Relaxed structures: Pm-3m TiRe(111) on P-6m2 WC(10-11)

4 cells of TiRe(111) on 6 of WC(10-11), with [1-21] along [10-1-2]; the film is strained by −0.1% and −0.5% in the plane and +0.5% along its normal. The learned potential PET-MAD placed the film on the substrate, for up to three pairs of terminations. DFT then relaxed up to 6 Å on each side of the interface, with the rest of the substrate held and the rest of the film rigid, and the same atoms of each slab alone.

The interface (42 C, 28 Re, 28 Ti and 42 W atoms), relaxed in r2SCAN+rVV10:
140
Lattice="0 7.5774 0 -8.7147 0 0 0 0 38.4" pbc="T T F"
C -5.812 2.945 6.938
C -2.908 2.945 6.938
C -0.003 2.945 6.938
C -7.265 6.734 6.938
C -4.36 6.734 6.938
C -1.455 6.734 6.938
W -7.26 1.397 7.224
W -4.355 1.397 7.224
W -1.45 1.397 7.224
W -8.713 5.185 7.224
W -5.808 5.185 7.224
W -2.903 5.185 7.224
C -5.81 0.858 8.78
C -2.905 0.858 8.78
C -0.001 0.858 8.78
C -7.263 4.646 8.78
C -4.358 4.646 8.78
C -1.453 4.646 8.78
W -5.811 3.023 9.073
W -2.906 3.023 9.073
W -0.001 3.023 9.073
W -7.263 6.812 9.073
W -4.358 6.812 9.073
W -1.453 6.812 9.073
C -7.264 2.512 10.676
C -4.359 2.512 10.676
C -1.454 2.512 10.676
C -5.811 6.301 10.676
C -2.906 6.301 10.676
C -0.001 6.301 10.676
W -5.81 0.901 10.98
W -2.905 0.901 10.98
W 0 0.901 10.98
W -7.262 4.69 10.98
W -4.357 4.69 10.98
W -1.452 4.69 10.98
C -7.262 0.393 12.559
C -4.357 0.393 12.559
C -1.452 0.393 12.559
C -5.81 4.182 12.559
C -2.905 4.182 12.559
C 0 4.182 12.559
W -7.262 2.566 12.872
W -4.357 2.566 12.872
W -1.452 2.566 12.872
W -5.81 6.355 12.872
W -2.905 6.355 12.872
W 0 6.355 12.872
C -5.818 2.061 14.443
C -2.902 2.066 14.429
C -1.444 5.849 14.443
C -4.36 5.854 14.429
C -8.71 2.058 14.467
C -7.267 5.846 14.468
W -1.44 0.45 14.746
W -4.361 0.454 14.735
W -5.822 4.239 14.746
W -2.901 4.242 14.735
W -7.269 0.443 14.763
W -8.708 4.231 14.763
C -4.369 3.741 16.271
C -1.427 3.731 16.313
C -5.835 7.519 16.313
C -2.894 7.53 16.271
C -7.261 3.717 16.371
C -0.002 7.506 16.371
W -5.84 2.119 16.627
W -2.897 2.134 16.605
W -4.366 5.923 16.606
W -1.423 5.908 16.627
W -0.008 2.086 16.69
W -7.254 5.875 16.69
C -4.384 1.691 18.128
C -2.878 5.48 18.127
C -7.319 1.528 18.329
C -1.531 1.584 18.276
C -8.658 5.317 18.329
C -5.731 5.372 18.277
W -3.047 0.043 18.399
W -4.215 3.832 18.399
W -5.711 0.017 18.459
W -1.551 3.805 18.458
W -7.159 3.718 18.582
W -0.104 7.507 18.582
Re -0.185 2.225 19.877
Re -7.078 6.014 19.876
Re -4.698 1.996 20.139
Re -2.562 5.783 20.139
Ti -6.943 0.907 20.815
Ti -2.347 0.921 20.832
Ti -4.915 4.713 20.83
Ti -0.319 4.695 20.816
Re -2.604 3.436 21.459
Re -4.658 7.225 21.462
Re -6.905 3.4 21.652
Re -0.355 7.189 21.653
Ti -0.336 2.164 22.64
Ti -6.926 5.953 22.64
Ti -4.717 2.147 22.705
Ti -2.545 5.936 22.704
Re -6.902 0.889 23.51
Re -2.525 0.892 23.496
Re -4.737 4.681 23.495
Re -0.36 4.678 23.51
Ti -6.906 3.422 24.425
Ti -2.536 3.412 24.402
Ti -4.726 7.201 24.402
Ti -0.355 7.211 24.425
Re -4.72 2.152 25.31
Re -0.363 2.152 25.31
Re -6.899 5.941 25.31
Re -2.541 5.941 25.31
Ti -6.899 0.889 26.209
Ti -2.541 0.889 26.209
Ti -4.72 4.678 26.209
Ti -0.363 4.678 26.209
Re -6.899 3.414 27.087
Re -2.542 3.414 27.087
Re -4.72 7.203 27.087
Re -0.363 7.203 27.087
Ti -4.72 2.151 27.976
Ti -0.362 2.151 27.976
Ti -6.898 5.94 27.976
Ti -2.541 5.94 27.976
Re -6.899 0.888 28.916
Re -2.541 0.888 28.916
Re -4.72 4.676 28.916
Re -0.363 4.676 28.916
Ti -6.896 3.414 29.777
Ti -2.539 3.414 29.777
Ti -4.718 7.203 29.777
Ti -0.36 7.203 29.777
Re -4.72 2.156 30.582
Re -0.362 2.156 30.582
Re -6.898 5.945 30.582
Re -2.541 5.945 30.582
Ti -6.896 0.897 31.47
Ti -2.539 0.897 31.47
Ti -4.718 4.686 31.47
Ti -0.36 4.686 31.47

The strained slab of Pm-3m TiRe(111) alone (28 Re and 28 Ti atoms), relaxed in r2SCAN+rVV10:
56
Lattice="0 7.5774 0 -8.7147 0 0 0 0 25.6" pbc="T T F"
Re -0.593 2.388 7.198
Re -6.666 6.16 7.201
Re -4.669 1.994 7.262
Re -2.61 5.817 7.27
Ti -7.048 1.02 7.844
Ti -4.828 4.595 7.85
Ti -0.222 4.811 7.845
Ti -2.429 0.829 7.855
Re -2.536 3.456 8.376
Re -4.723 7.235 8.361
Re -6.905 3.441 8.623
Re -0.362 7.226 8.625
Ti -0.385 2.215 9.645
Ti -6.877 5.999 9.643
Ti -4.728 2.162 9.659
Ti -2.535 5.954 9.661
Re -6.915 0.931 10.486
Re -2.538 0.912 10.486
Re -4.724 4.696 10.484
Re -0.349 4.721 10.489
Ti -6.9 3.452 11.416
Ti -2.545 3.455 11.382
Ti -4.718 7.242 11.38
Ti -0.362 7.241 11.415
Re -4.721 2.188 12.298
Re -0.363 2.188 12.298
Re -6.899 5.977 12.298
Re -2.542 5.977 12.298
Ti -6.899 0.925 13.197
Ti -2.542 0.925 13.197
Ti -4.721 4.714 13.197
Ti -0.363 4.714 13.197
Re -6.9 3.45 14.075
Re -2.542 3.45 14.075
Re -4.721 7.239 14.075
Re -0.364 7.239 14.075
Ti -4.72 2.187 14.964
Ti -0.363 2.187 14.964
Ti -6.899 5.976 14.964
Ti -2.542 5.976 14.964
Re -6.899 0.924 15.904
Re -2.542 0.924 15.904
Re -4.721 4.712 15.904
Re -0.363 4.712 15.904
Ti -6.897 3.45 16.765
Ti -2.54 3.45 16.765
Ti -4.719 7.239 16.765
Ti -0.361 7.239 16.765
Re -4.72 2.192 17.57
Re -0.363 2.192 17.57
Re -6.899 5.981 17.57
Re -2.542 5.981 17.57
Ti -6.897 0.933 18.458
Ti -2.54 0.933 18.458
Ti -4.718 4.722 18.458
Ti -0.361 4.722 18.458

The interface (42 C, 28 Re, 28 Ti and 42 W atoms), relaxed in r2SCAN+rVV10:
140
Lattice="0 7.5774 0 -8.7147 0 0 0 0 38.4" pbc="T T F"
C -5.812 2.945 6.987
C -2.908 2.945 6.987
C -0.003 2.945 6.987
C -7.265 6.734 6.987
C -4.36 6.734 6.987
C -1.455 6.734 6.987
W -7.26 1.397 7.273
W -4.355 1.397 7.273
W -1.45 1.397 7.273
W -8.713 5.185 7.273
W -5.808 5.185 7.273
W -2.903 5.185 7.273
C -5.81 0.858 8.829
C -2.905 0.858 8.829
C -0.001 0.858 8.829
C -7.263 4.646 8.829
C -4.358 4.646 8.829
C -1.453 4.646 8.829
W -5.811 3.023 9.122
W -2.906 3.023 9.122
W -0.001 3.023 9.122
W -7.263 6.812 9.122
W -4.358 6.812 9.122
W -1.453 6.812 9.122
C -7.264 2.512 10.725
C -4.359 2.512 10.725
C -1.454 2.512 10.725
C -5.811 6.301 10.725
C -2.906 6.301 10.725
C -0.001 6.301 10.725
W -5.81 0.901 11.029
W -2.905 0.901 11.029
W 0 0.901 11.029
W -7.262 4.69 11.029
W -4.357 4.69 11.029
W -1.452 4.69 11.029
C -7.262 0.393 12.608
C -4.357 0.393 12.608
C -1.452 0.393 12.608
C -5.81 4.182 12.608
C -2.905 4.182 12.608
C 0 4.182 12.608
W -7.262 2.566 12.921
W -4.357 2.566 12.921
W -1.452 2.566 12.921
W -5.81 6.355 12.921
W -2.905 6.355 12.921
W 0 6.355 12.921
C -8.711 2.062 14.495
C -5.811 2.06 14.514
C -2.908 2.063 14.482
C -7.261 5.849 14.513
C -4.361 5.85 14.496
C -1.45 5.852 14.482
W -7.258 0.446 14.807
W -4.362 0.447 14.798
W -1.45 0.451 14.784
W -8.71 4.236 14.797
W -5.814 4.235 14.807
W -2.908 4.239 14.785
C -1.445 3.737 16.326
C -2.913 7.526 16.327
C -7.258 3.723 16.408
C -4.382 3.735 16.356
C -8.691 7.524 16.355
C -5.814 7.512 16.409
W -8.708 2.116 16.69
W -5.808 2.096 16.723
W -2.91 2.13 16.667
W -7.264 5.885 16.722
W -4.364 5.905 16.69
W -1.448 5.919 16.666
C -1.456 1.693 18.207
C -2.902 5.481 18.207
C -4.351 1.623 18.266
C -0.007 5.413 18.261
W -2.878 0.077 18.504
C -7.214 1.495 18.475
W -4.313 3.779 18.503
W -1.478 3.868 18.505
C -5.859 5.283 18.476
W -0.046 7.569 18.503
W -7.325 3.683 18.573
W -5.748 7.471 18.576
Ti -5.554 2.034 20.07
Ti -7.53 5.82 20.07
Ti -1.221 1.826 20.297
Ti -3.149 5.616 20.296
Re -7.631 0.723 20.842
Re -5.452 4.513 20.842
Re -3.352 0.623 20.98
Re -1.02 4.411 20.984
Ti -1.055 7.006 21.849
Ti -7.623 3.248 21.876
Ti -3.316 3.218 21.852
Ti -5.462 7.036 21.876
Re -5.473 1.982 22.73
Re -7.612 5.77 22.73
Re -1.093 1.945 22.796
Re -3.279 5.735 22.796
Ti -7.615 0.709 23.667
Ti -3.284 0.698 23.683
Ti -5.471 4.498 23.667
Ti -1.087 4.487 23.683
Re -1.091 7.009 24.55
Re -7.632 3.232 24.561
Re -3.28 3.221 24.55
Re -5.454 7.021 24.561
Ti -5.454 1.957 25.455
Ti -1.096 1.957 25.455
Ti -7.632 5.746 25.455
Ti -3.275 5.746 25.455
Re -7.632 0.694 26.354
Re -3.275 0.694 26.354
Re -5.454 4.483 26.354
Re -1.096 4.483 26.354
Ti -7.632 3.219 27.247
Ti -3.274 3.219 27.247
Ti -5.453 7.008 27.247
Ti -1.095 7.008 27.247
Re -5.452 1.956 28.155
Re -1.095 1.956 28.155
Re -7.631 5.745 28.155
Re -3.273 5.745 28.155
Ti -7.63 0.694 29.002
Ti -3.273 0.694 29.002
Ti -5.452 4.482 29.002
Ti -1.095 4.482 29.002
Re -7.634 3.22 30.105
Re -3.277 3.22 30.105
Re -5.455 7.009 30.105
Re -1.098 7.009 30.105
Ti -5.451 1.957 30.777
Ti -1.094 1.957 30.777
Ti -7.63 5.746 30.777
Ti -3.273 5.746 30.777
Re -7.629 0.691 31.425
Re -3.272 0.691 31.425
Re -5.45 4.479 31.425
Re -1.093 4.479 31.425

The strained slab of Pm-3m TiRe(111) alone (28 Re and 28 Ti atoms), relaxed in r2SCAN+rVV10:
56
Lattice="0 7.5774 0 -8.7147 0 0 0 0 25.6" pbc="T T F"
Ti -5.457 1.985 7.222
Ti -1.1 1.985 7.222
Ti -7.636 5.774 7.222
Ti -3.278 5.774 7.222
Re -7.636 0.72 8.046
Re -3.278 0.72 8.046
Re -5.457 4.509 8.046
Re -1.1 4.509 8.046
Ti -7.636 3.245 8.838
Ti -3.279 3.245 8.838
Ti -5.457 7.033 8.838
Ti -1.1 7.033 8.838
Re -5.458 1.976 9.751
Re -1.1 1.976 9.751
Re -7.636 5.764 9.751
Re -3.279 5.764 9.751
Ti -7.636 0.714 10.664
Ti -3.279 0.714 10.664
Ti -5.457 4.502 10.664
Ti -1.1 4.502 10.664
Re -7.636 3.237 11.533
Re -3.278 3.237 11.533
Re -5.457 7.026 11.533
Re -1.1 7.026 11.533
Ti -5.457 1.967 12.445
Ti -1.1 1.967 12.445
Ti -7.636 5.756 12.445
Ti -3.279 5.756 12.445
Re -7.636 0.705 13.344
Re -3.279 0.705 13.344
Re -5.457 4.493 13.344
Re -1.1 4.493 13.344
Ti -7.635 3.23 14.237
Ti -3.278 3.23 14.237
Ti -5.456 7.018 14.237
Ti -1.099 7.018 14.237
Re -5.455 1.966 15.145
Re -1.098 1.966 15.145
Re -7.634 5.755 15.145
Re -3.277 5.755 15.145
Ti -7.634 0.704 15.992
Ti -3.277 0.704 15.992
Ti -5.455 4.493 15.992
Ti -1.098 4.493 15.992
Re -7.638 3.231 17.095
Re -3.28 3.231 17.095
Re -5.459 7.019 17.095
Re -1.101 7.019 17.095
Ti -5.455 1.968 17.767
Ti -1.097 1.968 17.767
Ti -7.633 5.756 17.767
Ti -3.276 5.756 17.767
Re -7.632 0.701 18.416
Re -3.275 0.701 18.416
Re -5.454 4.49 18.416
Re -1.096 4.49 18.416
